Relaxed structures from a DFT study of SiH3(NiPr2) adsorbed on bare monoclinic ZrO2(-111)

They can include metastable forms and reference structures, such as a clean host or a free molecule. Learned potentials proposed many of the starting structures, and made any amorphous part.

A slab (C6H17NO72SiZr36), relaxed in r2SCAN+rVV10 with the first 36 atoms held:
133
Lattice="11.9703 0 0 -4.9808 11.1149 0 0 0 30" pbc="T T F"
O 8.003 3.232 5
O 2.352 6.937 5
O -3.298 10.642 5
O 10.682 0.442 5.446
O 5.032 4.147 5.446
O -0.619 7.852 5.446
O 4.436 0.532 5.537
O -1.214 4.237 5.537
O 5.106 7.942 5.537
O 8.232 0.659 5.926
Zr 9.528 2.347 5.899
O 2.582 4.364 5.926
Zr 3.877 6.052 5.899
O -3.069 8.069 5.926
Zr -1.773 9.757 5.899
O 1.8 2.027 6.142
O 8.12 5.732 6.142
O 2.47 9.437 6.142
Zr 3.832 2.599 6.155
Zr -1.819 6.304 6.155
Zr 4.501 10.009 6.155
Zr 6.307 0.128 6.431
Zr 0.589 0.353 6.428
Zr 0.657 3.833 6.431
Zr 6.909 4.058 6.428
Zr 6.976 7.538 6.431
Zr 1.258 7.763 6.428
O 5.876 2.143 6.948
O 0.226 5.848 6.948
O 6.546 9.553 6.948
O -0.562 2.257 7.149
O 5.758 5.962 7.149
O 0.108 9.667 7.149
O 8.593 3.098 7.498
O 2.943 6.803 7.498
O -2.708 10.508 7.498
O 3.781 2.955 8.133
O -1.874 6.659 8.134
O 4.437 10.373 8.145
O 6.707 0.222 8.521
O 1.034 3.919 8.508
O 7.362 7.619 8.511
O 0.237 0.307 8.739
O 6.567 3.996 8.747
O 0.916 7.719 8.735
Zr -0.112 5.774 9.045
Zr 5.549 2.061 9.053
Zr 6.2 9.483 9.053
O 4.25 0.473 9.182
O -1.406 4.179 9.224
O 4.922 7.875 9.194
Zr -0.277 2.294 9.306
Zr 6.044 5.987 9.286
Zr 0.393 9.707 9.282
Zr 8.618 3.591 9.534
Zr 2.972 7.312 9.508
Zr -2.686 11.024 9.508
O 9.732 1.723 9.611
O 4.091 5.42 9.593
O -1.559 9.133 9.601
Zr 2.796 3.827 9.74
Zr -2.854 7.544 9.742
Zr 8.464 0.124 9.801
O 1.784 1.894 10.058
O 8.114 5.583 10.074
O 2.452 9.307 10.091
O 1.643 5.679 10.283
O -4.006 9.4 10.287
O 7.292 1.975 10.352
O 4.549 2.929 10.656
O -1.085 6.655 10.658
O 5.225 10.329 10.675
O -0.255 2.786 11.317
O 6.072 6.488 11.301
O 0.415 10.24 11.289
O 3.267 7.313 11.623
O -2.398 11.048 11.643
O 8.909 3.637 11.734
O 2.465 3.766 11.845
O -3.19 7.482 11.833
O 8.147 0.069 11.942
Zr 1.405 1.843 12.373
Zr 7.645 2.087 12.445
Zr 7.767 5.552 12.36
Zr 2.052 5.776 12.353
Zr 2.106 9.249 12.352
Zr -3.614 9.483 12.365
Zr 4.485 3.299 12.631
O 6.513 3.878 12.597
Zr -1.136 7.075 12.626
O 0.903 7.598 12.597
O 0.235 0.139 12.726
Zr 5.206 10.586 12.722
O 5.744 1.539 12.855
Zr -1.141 3.701 12.938
O 0.137 5.31 12.917
Zr 5.123 7.201 12.907
O 6.438 8.892 12.862
Zr -0.533 10.966 12.885
O 9.729 1.63 13.23
O 3.306 1.748 13.346
O 3.906 5.36 13.278
O -2.32 5.554 13.333
O 3.961 9.043 13.348
O -1.745 9.087 13.267
O 0.394 2.729 13.791
O 6.669 6.347 13.798
O 0.985 10.049 13.772
H 9.882 0.008 14.81
H 9.999 3.253 14.781
Si 9.832 1.628 14.935
H 2.642 10.956 15.146
H 8.212 4.59 15.219
H 6.566 3.945 15.268
H 5.58 1.331 15.37
N 8.203 1.793 15.58
H 11 1.601 15.849
C 7.451 4.157 15.87
C 7.505 0.534 15.982
C 6.003 0.731 16.178
H 0.54 10.868 16.171
C 7.966 2.908 16.561
H 7.182 4.925 16.599
H 9.968 3.708 16.915
H 5.76 1.211 17.128
H 4.201 10.809 17.086
H 7.171 2.552 17.217
C 3.135 10.999 17.222
H 2.643 10.045 17.423
C 9.153 3.236 17.467
H 9.545 2.346 17.96
H 7.986 0.515 18.104
H 8.829 3.937 18.239

A slab (C6H17NO72SiZr36), relaxed in r2SCAN+rVV10 with the first 36 atoms held:
133
Lattice="11.9703 0 0 -4.9808 11.1149 0 0 0 30" pbc="T T F"
O 8.003 3.232 5
O 2.352 6.937 5
O -3.298 10.642 5
O 10.682 0.442 5.446
O 5.032 4.147 5.446
O -0.619 7.852 5.446
O 4.436 0.532 5.537
O -1.214 4.237 5.537
O 5.106 7.942 5.537
O 8.232 0.659 5.926
Zr 9.528 2.347 5.899
O 2.582 4.364 5.926
Zr 3.877 6.052 5.899
O -3.069 8.069 5.926
Zr -1.773 9.757 5.899
O 1.8 2.027 6.142
O 8.12 5.732 6.142
O 2.47 9.437 6.142
Zr 3.832 2.599 6.155
Zr -1.819 6.304 6.155
Zr 4.501 10.009 6.155
Zr 6.307 0.128 6.431
Zr 0.589 0.353 6.428
Zr 0.657 3.833 6.431
Zr 6.909 4.058 6.428
Zr 6.976 7.538 6.431
Zr 1.258 7.763 6.428
O 5.876 2.143 6.948
O 0.226 5.848 6.948
O 6.546 9.553 6.948
O -0.562 2.257 7.149
O 5.758 5.962 7.149
O 0.108 9.667 7.149
O 8.593 3.098 7.498
O 2.943 6.803 7.498
O -2.708 10.508 7.498
O 3.765 2.931 8.136
O -1.881 6.646 8.139
O 4.442 10.357 8.138
O 6.687 0.207 8.519
O 1.039 3.92 8.507
O 7.362 7.618 8.514
O 0.244 0.299 8.736
O 6.562 4.006 8.731
O 0.914 7.718 8.74
Zr -0.111 5.771 9.046
Zr 6.21 9.478 9.049
Zr 5.547 2.071 9.058
O -1.4 4.178 9.222
O 4.929 7.88 9.223
O 4.263 0.468 9.274
Zr -0.273 2.289 9.281
Zr 6.043 5.988 9.29
Zr 0.384 9.703 9.332
Zr 8.612 3.594 9.526
Zr 2.967 7.305 9.496
Zr -2.683 11.005 9.519
O 9.747 1.719 9.59
O 4.077 5.439 9.565
O -1.579 9.125 9.574
Zr 2.8 3.84 9.749
Zr 8.453 0.141 9.754
Zr -2.855 7.526 9.759
O 1.782 1.883 10.071
O 8.097 5.579 10.08
O 2.461 9.3 10.077
O 7.305 1.976 10.294
O 1.644 5.691 10.292
O -4.003 9.385 10.303
O 4.576 3.025 10.632
O -1.071 6.67 10.664
O 5.243 10.359 10.663
O -0.255 2.795 11.299
O 6.041 6.431 11.328
O 0.377 10.038 11.385
O 3.236 7.349 11.642
O 8.873 3.611 11.683
O -2.385 11.034 11.681
O 8.113 0.029 11.847
O 2.461 3.766 11.843
O -3.208 7.427 11.851
Zr 2.145 9.191 12.295
Zr 1.408 1.833 12.351
Zr 7.679 2.016 12.432
Zr 7.745 5.502 12.391
Zr 2.026 5.771 12.38
Zr -3.613 9.443 12.38
O 5.651 1.467 12.582
Zr 4.492 3.297 12.631
Zr -1.139 6.991 12.645
Zr 5.189 10.7 12.646
O 0.233 0.143 12.658
O 6.546 3.807 12.757
O 0.104 5.228 12.847
O 0.917 7.576 12.784
Zr -1.193 3.533 12.9
Zr 5.137 7.233 12.922
O 6.437 8.92 12.887
Zr -0.585 11.021 12.965
O 9.643 1.629 13.207
O -1.735 9.008 13.239
O 3.268 1.776 13.313
O 3.887 5.383 13.277
O 3.983 9.138 13.342
O -2.341 5.443 13.36
O 0.345 2.666 13.799
O 6.658 6.351 13.819
O 1.179 10.188 13.841
H 7.384 1.013 14.375
H 5.555 2.527 14.654
H -2.848 10.789 15.04
H -0.714 9.373 15.22
Si 6.551 0.04 15.297
N 4.71 0.266 15.438
H 4.295 3.6 15.368
C 4.977 2.761 15.55
H 3.175 1.64 15.72
H 2.327 10.013 15.897
C -2.484 10.293 15.948
H -2.945 9.306 16.006
C -0.962 10.145 15.951
C 4.207 1.535 16.061
H 5.723 3.109 16.264
H 6.84 1.011 16.434
H -2.848 10.883 16.79
H 0.612 9.512 17.32
C -0.475 9.593 17.297
H -0.881 8.586 17.423
C 4.198 1.591 17.591
H 3.943 2.61 17.893
H 3.456 0.932 18.035
H 5.18 1.352 17.999
H -0.793 10.186 18.151

A slab (C6H17NO72SiZr36), relaxed in r2SCAN+rVV10 with the first 36 atoms held:
133
Lattice="11.9703 0 0 -4.9808 11.1149 0 0 0 30" pbc="T T F"
O 8.003 3.232 5
O 2.352 6.937 5
O -3.298 10.642 5
O 10.682 0.442 5.446
O 5.032 4.147 5.446
O -0.619 7.852 5.446
O 4.436 0.532 5.537
O -1.214 4.237 5.537
O 5.106 7.942 5.537
O 8.232 0.659 5.926
Zr 9.528 2.347 5.899
O 2.582 4.364 5.926
Zr 3.877 6.052 5.899
O -3.069 8.069 5.926
Zr -1.773 9.757 5.899
O 1.8 2.027 6.142
O 8.12 5.732 6.142
O 2.47 9.437 6.142
Zr 3.832 2.599 6.155
Zr -1.819 6.304 6.155
Zr 4.501 10.009 6.155
Zr 6.307 0.128 6.431
Zr 0.589 0.353 6.428
Zr 0.657 3.833 6.431
Zr 6.909 4.058 6.428
Zr 6.976 7.538 6.431
Zr 1.258 7.763 6.428
O 5.876 2.143 6.948
O 0.226 5.848 6.948
O 6.546 9.553 6.948
O -0.562 2.257 7.149
O 5.758 5.962 7.149
O 0.108 9.667 7.149
O 8.593 3.098 7.498
O 2.943 6.803 7.498
O -2.708 10.508 7.498
O 3.774 2.958 8.135
O -1.878 6.653 8.136
O 4.442 10.358 8.14
O 6.696 0.208 8.511
O 1.04 3.917 8.517
O 7.36 7.626 8.508
O 0.243 0.306 8.735
O 6.562 4.01 8.735
O 0.914 7.712 8.741
Zr 5.537 2.07 9.046
Zr 6.206 9.474 9.048
Zr -0.097 5.776 9.065
O 4.252 0.471 9.193
O -1.393 4.174 9.239
O 4.914 7.885 9.219
Zr -0.288 2.294 9.304
Zr 6.048 6.004 9.287
Zr 0.395 9.698 9.287
Zr 8.613 3.603 9.51
Zr 2.957 7.292 9.544
Zr -2.681 11.01 9.492
O 9.725 1.718 9.573
O 4.1 5.431 9.601
O -1.561 9.139 9.594
Zr 8.449 0.126 9.755
Zr 2.8 3.862 9.754
Zr -2.846 7.535 9.755
O 1.782 1.891 10.068
O 8.099 5.594 10.071
O 2.455 9.288 10.086
O 7.292 1.978 10.297
O 1.65 5.684 10.318
O -4.003 9.391 10.292
O 4.567 2.939 10.66
O -1.096 6.672 10.65
O 5.253 10.376 10.669
O 6.085 6.549 11.299
O 0.428 10.225 11.305
O -0.296 2.683 11.352
O 8.922 3.618 11.649
O -2.402 11.066 11.63
O 3.239 7.323 11.71
O 2.461 3.742 11.826
O 8.121 0.057 11.855
O -3.178 7.471 11.862
Zr 1.496 1.788 12.269
Zr 7.677 2.051 12.379
Zr 7.733 5.556 12.362
Zr 2.109 9.226 12.356
Zr -3.618 9.483 12.37
Zr 2.03 5.722 12.513
Zr 4.519 3.304 12.638
O 6.554 3.866 12.618
Zr -1.145 7.001 12.648
O 0.874 7.553 12.603
Zr 5.194 10.725 12.649
O 0.25 0.19 12.721
O 0.046 5.176 12.712
O 5.776 1.532 12.931
Zr -1.277 3.562 12.91
Zr 5.132 7.263 12.906
O 6.437 8.964 12.888
Zr -0.506 10.949 12.91
O 4.052 5.329 13.166
O -1.752 9.111 13.249
O 3.307 1.73 13.332
O 9.552 1.677 13.307
O -2.37 5.435 13.316
O 3.992 9.194 13.33
O 0.442 2.713 13.826
O 6.672 6.381 13.803
O 1.002 10.031 13.804
H 2.12 4.189 14.102
H 3.065 7.455 14.773
H -0.087 7.886 14.823
Si 0.867 3.992 14.98
H -0.666 4.272 15.035
H -1.291 6.514 15.051
H 3.259 5.017 15.469
C -0.619 7.241 15.53
N 1.305 5.675 15.579
C 3.334 7.108 15.776
H 4.425 7.056 15.868
H 1.203 3.108 16.133
C 2.702 5.748 16.063
H -1.262 7.891 16.127
C 0.381 6.488 16.398
H 2.988 7.893 16.455
H 0.986 7.255 16.895
H -1.102 5.037 17.064
C 2.914 5.378 17.534
C -0.36 5.712 17.494
H 2.516 4.388 17.754
H 3.984 5.37 17.757
H 0.321 5.12 18.102
H 2.446 6.101 18.205
H -0.887 6.408 18.151

A slab (C6H17NO72SiZr36), relaxed in r2SCAN+rVV10 with the first 36 atoms held:
133
Lattice="11.9703 0 0 -4.9808 11.1149 0 0 0 30" pbc="T T F"
O 8.003 3.232 5
O 2.352 6.937 5
O -3.298 10.642 5
O 10.682 0.442 5.446
O 5.032 4.147 5.446
O -0.619 7.852 5.446
O 4.436 0.532 5.537
O -1.214 4.237 5.537
O 5.106 7.942 5.537
O 8.232 0.659 5.926
Zr 9.528 2.347 5.899
O 2.582 4.364 5.926
Zr 3.877 6.052 5.899
O -3.069 8.069 5.926
Zr -1.773 9.757 5.899
O 1.8 2.027 6.142
O 8.12 5.732 6.142
O 2.47 9.437 6.142
Zr 3.832 2.599 6.155
Zr -1.819 6.304 6.155
Zr 4.501 10.009 6.155
Zr 6.307 0.128 6.431
Zr 0.589 0.353 6.428
Zr 0.657 3.833 6.431
Zr 6.909 4.058 6.428
Zr 6.976 7.538 6.431
Zr 1.258 7.763 6.428
O 5.876 2.143 6.948
O 0.226 5.848 6.948
O 6.546 9.553 6.948
O -0.562 2.257 7.149
O 5.758 5.962 7.149
O 0.108 9.667 7.149
O 8.593 3.098 7.498
O 2.943 6.803 7.498
O -2.708 10.508 7.498
O 3.768 2.933 8.136
O -1.877 6.653 8.14
O 4.441 10.361 8.137
O 6.688 0.206 8.517
O 1.04 3.923 8.506
O 7.362 7.616 8.513
O 0.243 0.301 8.735
O 6.564 4.007 8.734
O 0.915 7.722 8.741
Zr -0.113 5.771 9.048
Zr 6.206 9.479 9.048
Zr 5.556 2.066 9.055
O -1.405 4.181 9.214
O 4.928 7.88 9.219
O 4.263 0.468 9.272
Zr -0.272 2.295 9.278
Zr 6.045 5.99 9.29
Zr 0.38 9.704 9.335
Zr 8.608 3.592 9.538
Zr 2.967 7.306 9.495
Zr -2.686 11.007 9.512
O 9.75 1.726 9.596
O 4.079 5.438 9.567
O -1.58 9.125 9.578
Zr 2.8 3.841 9.746
Zr 8.456 0.154 9.753
Zr -2.855 7.524 9.759
O 1.785 1.885 10.065
O 8.099 5.583 10.082
O 2.456 9.306 10.084
O 7.298 1.972 10.302
O 1.647 5.694 10.29
O -4.007 9.381 10.297
O 4.584 3.015 10.632
O -1.073 6.664 10.671
O 5.244 10.359 10.66
O -0.236 2.837 11.285
O 6.047 6.432 11.329
O 0.363 10.04 11.397
O 3.253 7.355 11.635
O 8.864 3.618 11.692
O -2.395 11.032 11.666
O 8.128 0.035 11.837
O 2.472 3.774 11.838
O -3.198 7.436 11.857
Zr 1.407 1.849 12.345
Zr 2.167 9.209 12.276
Zr 7.748 5.502 12.391
Zr 2.039 5.776 12.376
Zr -3.636 9.445 12.369
Zr 7.678 2.001 12.483
O 0.231 0.155 12.634
Zr 4.518 3.28 12.613
Zr 5.188 10.712 12.646
O 5.648 1.462 12.66
Zr -1.135 6.997 12.651
O 0.926 7.608 12.728
O 6.544 3.809 12.78
Zr -1.191 3.547 12.888
O 0.117 5.26 12.869
Zr 5.137 7.229 12.926
O 6.433 8.929 12.894
Zr -0.656 10.967 12.963
O 9.703 1.643 13.164
O 3.272 1.766 13.289
O 3.894 5.391 13.279
O -1.759 9.048 13.261
O 3.982 9.137 13.346
O -2.332 5.449 13.355
O 0.354 2.687 13.787
O 6.667 6.359 13.817
O 1.239 10.28 13.835
H 7.631 0.942 14.276
H 0.161 8.389 14.654
H 1.891 0.3 15.121
Si 6.338 0.302 15.103
H 6.002 1.749 15.332
H 3.862 1.809 15.352
N -0.461 10.987 15.484
C 0.103 8.505 15.727
H -1.804 9.417 15.878
C 2.227 0.711 16.079
C 3.723 1.003 16.065
H 1.127 8.615 16.093
H 1.669 1.635 16.234
H -0.308 7.594 16.171
C -0.776 9.673 16.157
H 2.168 10.893 16.232
H 1.943 0.005 16.862
C 4.188 1.588 17.411
H 3.892 2.639 17.445
H 5.272 1.552 17.514
C -0.701 9.722 17.688
H 0.254 10.132 18.022
H -0.779 8.702 18.071
H -1.503 10.296 18.14
H 3.747 1.102 18.279
